Relaxed crystal structures

PrFeGe2O7 (P21/c), relaxed in r2SCAN+U:
{"group": "P2_1/c", "cell": {"a": 7.285, "b": 6.654, "c": 13.047, "beta": 117.31}, "sites": [["Pr", "4e", 0.237, 0.1471, 0.4764], ["Fe", "4e", 0.2124, 0.103, 0.7323], ["Ge", "4e", 0.2157, 0.6574, 0.4603], ["Ge", "4e", 0.2959, 0.5898, 0.72], ["O", "4e", 0.0091, 0.668, 0.9228], ["O", "4e", 0.1532, 0.6872, 0.1858], ["O", "4e", 0.2071, 0.0455, 0.8741], ["O", "4e", 0.2172, 0.1064, 0.2795], ["O", "4e", 0.2519, 0.5033, 0.5795], ["O", "4e", 0.4099, 0.6761, 0.9843], ["O", "4e", 0.4369, 0.1263, 0.6963]]}

YFeGe2O7 (P21/c), relaxed in r2SCAN+U:
{"group": "P2_1/c", "cell": {"a": 7.126, "b": 6.593, "c": 12.801, "beta": 117.46}, "sites": [["Y", "4e", 0.2412, 0.1439, 0.4739], ["Fe", "4e", 0.2073, 0.1015, 0.7311], ["Ge", "4e", 0.2213, 0.6566, 0.4647], ["Ge", "4e", 0.2993, 0.5902, 0.7268], ["O", "4e", 0.0141, 0.6631, 0.929], ["O", "4e", 0.1488, 0.6885, 0.1896], ["O", "4e", 0.2118, 0.0531, 0.8799], ["O", "4e", 0.2144, 0.1083, 0.2841], ["O", "4e", 0.2622, 0.5018, 0.5862], ["O", "4e", 0.4137, 0.6712, 0.9824], ["O", "4e", 0.4272, 0.1229, 0.686]]}

FeAlGe2O7 (P-1), relaxed in r2SCAN+U:
{"group": "P-1", "cell": {"a": 5.423, "b": 6.856, "c": 6.603, "alpha": 64.17, "beta": 103.86, "gamma": 108.65}, "sites": [["Ge", "2i", 0.226, 0.0853, 0.1395], ["Ge", "2i", 0.2188, 0.5915, 0.1299], ["Al", "2i", 0.6855, 0.2432, 0.4069], ["Fe", "2i", 0.7032, 0.7553, 0.3941], ["O", "2i", 0.0985, 0.8541, 0.0218], ["O", "2i", 0.5727, 0.7379, 0.1013], ["O", "2i", 0.8685, 0.4173, 0.1598], ["O", "2i", 0.3413, 0.3101, 0.2638], ["O", "2i", 0.5261, 0.9938, 0.3229], ["O", "2i", 0.0608, 0.8845, 0.3964], ["O", "2i", 0.284, 0.5687, 0.4349]]}

LaFeGe2O7 (C2), relaxed in r2SCAN:
{"group": "C2", "cell": {"a": 14.624, "b": 8.178, "c": 5.101, "beta": 89.57}, "sites": [["La", "4c", 0.1975, 0.7905, 0.0067], ["Fe", "2a", 0, 0.022, 0], ["Fe", "2b", 0, 0.7639, 0.5], ["Ge", "4c", 0.3775, 0.6198, 0.4814], ["Ge", "4c", 0.3281, -0.0039, 0.521], ["O", "4c", 0.3049, 0.0078, 0.1927], ["O", "4c", 0.1721, 0.2945, 0.3525], ["O", "4c", 0.0943, 0.6292, 0.3401], ["O", "4c", 0.7753, 0.0584, 0.3023], ["O", "4c", 0.0483, 0.1861, 0.7561], ["O", "4c", 0.0658, 0.8505, 0.7808], ["O", "4c", 0.8951, 0.9813, 0.7339]]}

LaFeGe2O7 (P3221), relaxed in r2SCAN+U:
{"group": "P3_221", "cell": {"a": 8.374, "c": 15.079}, "sites": [["La", "6c", 0.997, 0.4101, 0.6659], ["Fe", "6c", 0.7607, 0.0128, 0.828], ["Ge", "3a", 0.0077, 0, "2/3"], ["Ge", "3b", 0.7749, 0, "1/6"], ["Ge", "6c", 0.3254, 0.6683, 0.841], ["O", "6c", 0.3137, 0.615, 0.7302], ["O", "6c", 0.4814, 0.3507, 0.7885], ["O", "6c", 0.7406, 0.2033, 0.7677], ["O", "6c", 0.8501, 0.558, 0.7781], ["O", "6c", 0.1243, 0.9149, 0.7452], ["O", "6c", 0.0855, 0.2075, 0.74], ["O", "6c", 0.7882, 0.8711, 0.7407]]}

LaFeGe2O7 (P3121), relaxed in r2SCAN+U:
{"group": "P3_121", "cell": {"a": 8.345, "c": 15.134}, "sites": [["La", "6c", 0.9862, 0.4104, 0.3396], ["Ge", "3a", 0.009, 0, "1/3"], ["Ge", "3b", 0.7571, 0, "5/6"], ["Fe", "6c", 0.7677, 0.003, 0.4952], ["Ge", "6c", 0.3273, 0.6504, 0.5122], ["O", "6c", 0.3082, 0.6001, 0.401], ["O", "6c", 0.4494, 0.3142, 0.4366], ["O", "6c", 0.714, 0.1781, 0.4408], ["O", "6c", 0.8251, 0.5387, 0.4441], ["O", "6c", 0.1119, 0.9054, 0.4064], ["O", "6c", 0.0732, 0.203, 0.4216], ["O", "6c", 0.7805, 0.8657, 0.3983]]}

AcFeGe2O7 (P3121), relaxed in r2SCAN+U:
{"group": "P3_121", "cell": {"a": 8.304, "c": 15.808}, "sites": [["Ac", "6c", 0.9964, 0.4266, 0.3303], ["Fe", "3a", 0.0093, 0, "1/3"], ["Fe", "3b", 0.7821, 0, "5/6"], ["Ge", "6c", 0.7631, 0.0096, 0.492], ["Ge", "6c", 0.3344, 0.669, 0.5043], ["O", "6c", 0.3169, 0.6499, 0.3967], ["O", "6c", 0.4774, 0.3258, 0.4482], ["O", "6c", 0.7281, 0.1833, 0.4431], ["O", "6c", 0.8597, 0.5491, 0.4511], ["O", "6c", 0.1241, 0.9448, 0.4377], ["O", "6c", 0.1139, 0.2378, 0.3943], ["O", "6c", 0.7692, 0.8734, 0.4113]]}

Mg7Mn5Fe5Ge6O32 (P-1), relaxed in r2SCAN+U:
{"group": "P-1", "cell": {"a": 8.414, "b": 8.357, "c": 8.349, "alpha": 90.06, "beta": 90.85, "gamma": 90.77}, "sites": [["Mg", "1f", 0.5, 0, 0.5], ["Mg", "2i", 0.2398, -0.0092, 0.2356], ["Mg", "2i", 0.2366, 0.2332, -0.0098], ["Mg", "2i", 0.4989, 0.2463, 0.7508], ["Mn", "1e", 0.5, 0.5, 0], ["Mn", "2i", 0.2543, 0.4978, 0.7508], ["Mn", "2i", 0.2575, 0.7503, 0.4991], ["Fe", "1g", 0, 0.5, 0.5], ["Fe", "2i", -0.0062, 0.2301, 0.2317], ["Fe", "2i", 0.3651, 0.3661, 0.3667], ["Ge", "2i", 0.386, 0.8791, 0.8771], ["Ge", "2i", 0.8707, 0.3827, 0.8752], ["Ge", "2i", 0.8688, 0.8769, 0.3854], ["O", "2i", 0.2251, 0.2353, 0.2356], ["O", "2i", 0.2717, 0.9973, 0.9979], ["O", "2i", 0.9952, 0.2683, -0.0007], ["O", "2i", 0.9956, -0.0009, 0.2713], ["O", "2i", 0.2493, 0.7574, 0.7587], ["O", "2i", 0.7494, 0.2535, 0.7573], ["O", "2i", 0.7504, 0.7577, 0.2535], ["O", "2i", 0.236, 0.4982, 0.4981], ["O", "2i", 0.4994, 0.2489, 0.5046], ["O", "2i", 0.4981, 0.5054, 0.2294], ["O", "2i", 0.7528, 0.5086, 0.9939], ["O", "2i", 0.7473, 0.995, 0.5076], ["O", "2i", 0.5054, 0.7448, 0.9969], ["O", "2i", 0.9945, 0.746, 0.5059], ["O", "2i", 0.5052, 0.9974, 0.7474], ["O", "2i", 0.9943, 0.5049, 0.7454]]}

Sm9Fe8Ge12O48 (C2), relaxed in r2SCAN:
{"group": "I2", "cell": {"a": 12.378, "b": 12.41, "c": 12.545, "beta": 89.16}, "sites": [["Sm", "2a", 0, 0.1217, 0], ["Sm", "2a", 0, 0.625, 0], ["Sm", "2b", 0, 0.8855, 0.5], ["Sm", "4c", 0.7478, 0.2517, 0.1296], ["Sm", "4c", 0.7433, 0.7541, 0.8754], ["Sm", "4c", 0.621, 0.0011, 0.757], ["Fe", "4c", 0.7447, -0.0003, 0.0074], ["Fe", "4c", 0.746, 0.5028, 0.004], ["Fe", "4c", -0.0053, 0.2489, 0.255], ["Fe", "4c", 0.5005, 0.2594, 0.2483], ["Ge", "2a", 0, 0.3741, 0], ["Ge", "2a", 0, 0.8769, 0], ["Ge", "2b", 0, 0.6229, 0.5], ["Ge", "2b", 0, 0.1401, 0.5], ["Ge", "4c", 0.121, 0.0047, 0.2503], ["Ge", "4c", 0.6324, 0.0016, 0.2554], ["Ge", "4c", 0.746, 0.252, 0.3758], ["Ge", "4c", 0.7491, 0.2516, 0.8761], ["O", "4c", 0.7056, 0.0608, 0.1504], ["O", "4c", 0.7831, 0.9474, 0.8438], ["O", "4c", 0.8999, 0.9684, 0.0394], ["O", "4c", 0.6015, 0.0444, 0.9407], ["O", "4c", 0.8013, 0.1578, 0.9683], ["O", "4c", 0.7093, 0.8471, 0.0325], ["O", "4c", 0.7874, 0.4446, 0.1457], ["O", "4c", 0.7199, 0.5559, 0.8427], ["O", "4c", 0.5978, 0.5441, 0.0376], ["O", "4c", 0.9058, 0.4658, 0.9454], ["O", "4c", 0.696, 0.3467, 0.9684], ["O", "4c", 0.806, 0.6547, 0.0309], ["O", "4c", 0.0565, 0.2181, 0.3967], ["O", "4c", 0.9454, 0.2813, 0.0936], ["O", "4c", 0.9636, 0.4049, 0.2846], ["O", "4c", 0.0444, 0.1058, 0.1909], ["O", "4c", 0.1554, 0.3084, 0.2144], ["O", "4c", 0.8448, 0.2085, 0.2848], ["O", "4c", 0.4472, 0.2843, 0.4053], ["O", "4c", 0.5508, 0.2203, 0.0934], ["O", "4c", 0.5344, 0.0986, 0.3065], ["O", "4c", 0.4565, 0.4035, 0.1894], ["O", "4c", 0.3443, 0.2001, 0.2173], ["O", "4c", 0.6494, 0.2933, 0.2845]]}

Sm9Fe8Ge12O48 (P1), relaxed in r2SCAN+U:
{"group": "P1", "cell": {"a": 10.722, "b": 10.884, "c": 10.686, "alpha": 109.9, "beta": 109.04, "gamma": 108.91}, "sites": [["Sm", "1a", 0.122, 0, 0.122], ["Sm", "1a", 0.6266, -0.0023, 0.6238], ["Sm", "1a", 0.384, 0.5034, 0.8873], ["Sm", "1a", 0.3843, 0.876, -0.0005], ["Sm", "1a", 0.1194, 0.1236, 0.5065], ["Sm", "1a", 0.6273, 0.6203, 0.4984], ["Sm", "1a", 0.8807, 0.3798, 0.0085], ["Sm", "1a", 0.76, 0.3773, 0.622], ["Sm", "1a", 0.2465, 0.6242, 0.3822], ["Fe", "1a", 0.0065, 0.7519, 0.7442], ["Fe", "1a", 0.9927, 0.2496, 0.2552], ["Fe", "1a", 0.5053, 0.7502, 0.2485], ["Fe", "1a", 0.4984, 0.2498, 0.7567], ["Fe", "1a", 0.5033, 0.25, 0.2445], ["Fe", "1a", 0.9918, 0.7484, 0.2537], ["Fe", "1a", 0.5076, 0.748, 0.7598], ["Fe", "1a", 0.0114, 0.2523, 0.76], ["Ge", "1a", 0.3733, 0.0013, 0.3766], ["Ge", "1a", 0.8763, -0.0001, 0.8777], ["Ge", "1a", 0.1225, 0.5008, 0.6221], ["Ge", "1a", 0.6383, 0.4979, 0.138], ["Ge", "1a", 0.2566, 0.372, 0.1284], ["Ge", "1a", 0.7525, 0.6252, 0.8835], ["Ge", "1a", 0.2564, 0.8894, 0.6337], ["Ge", "1a", 0.7433, 0.1122, 0.3654], ["Ge", "1a", 0.6275, 0.1249, 0.9993], ["Ge", "1a", 0.8764, 0.8761, 0.5068], ["Ge", "1a", 0.1258, 0.6281, -0.0001], ["Ge", "1a", 0.3743, 0.3724, 0.5017], ["O", "1a", 0.2075, 0.8577, 0.7655], ["O", "1a", 0.9094, 0.1458, 0.3522], ["O", "1a", 0.7937, 0.626, 0.732], ["O", "1a", 0.103, 0.3722, 0.1668], ["O", "1a", 0.007, 0.938, 0.8686], ["O", "1a", 0.9314, 0.0619, 0.0715], ["O", "1a", 0.9842, 0.5444, 0.6447], ["O", "1a", 0.0995, 0.4581, 0.4391], ["O", "1a", 0.1251, 0.7733, 0.9588], ["O", "1a", 0.1871, 0.2305, 0.3568], ["O", "1a", 0.8803, 0.7384, 0.5558], ["O", "1a", 0.8153, 0.259, 0.1385], ["O", "1a", 0.5891, 0.9375, 0.227], ["O", "1a", 0.3002, 0.0691, 0.6592], ["O", "1a", 0.3981, 0.5592, 0.2807], ["O", "1a", 0.7095, 0.4329, 0.8329], ["O", "1a", 0.581, 0.6305, 0.1394], ["O", "1a", 0.5049, 0.3609, 0.9435], ["O", "1a", 0.4096, 0.8542, 0.373], ["O", "1a", 0.5196, 0.1498, 0.5631], ["O", "1a", 0.3099, 0.665, 0.0383], ["O", "1a", 0.3783, 0.3299, 0.6493], ["O", "1a", 0.689, 0.8363, 0.4649], ["O", "1a", 0.6231, 0.1681, 0.8501], ["O", "1a", 0.6133, 0.4502, 0.2733], ["O", "1a", 0.8209, 0.5451, 0.1605], ["O", "1a", 0.376, 0.0436, 0.2306], ["O", "1a", 0.1853, 0.9602, 0.3358], ["O", "1a", 0.6903, 0.2513, 0.3672], ["O", "1a", 0.1185, 0.7531, 0.4411], ["O", "1a", 0.2964, 0.2344, 0.1515], ["O", "1a", 0.9143, 0.7607, 0.061], ["O", "1a", 0.5223, 0.3679, 0.4627], ["O", "1a", 0.0929, 0.6315, 0.1543], ["O", "1a", 0.4921, 0.1329, 0.0543], ["O", "1a", 0.9222, 0.8674, 0.3614], ["O", "1a", 0.6934, 0.8523, 0.7303], ["O", "1a", 0.8754, 0.1473, 0.842], ["O", "1a", 0.3083, 0.6452, 0.772], ["O", "1a", 0.1286, 0.3562, 0.6631], ["O", "1a", 0.4035, 0.8449, 0.6315], ["O", "1a", 0.787, 0.1561, 0.5587], ["O", "1a", 0.5912, 0.6383, 0.8599], ["O", "1a", 0.2191, 0.3596, 0.9529], ["O", "1a", 0.414, 0.556, 0.5428], ["O", "1a", 0.9806, 0.444, 0.8563], ["O", "1a", 0.579, 0.9403, 0.9435], ["O", "1a", 0.0086, 0.0612, 0.6426]]}
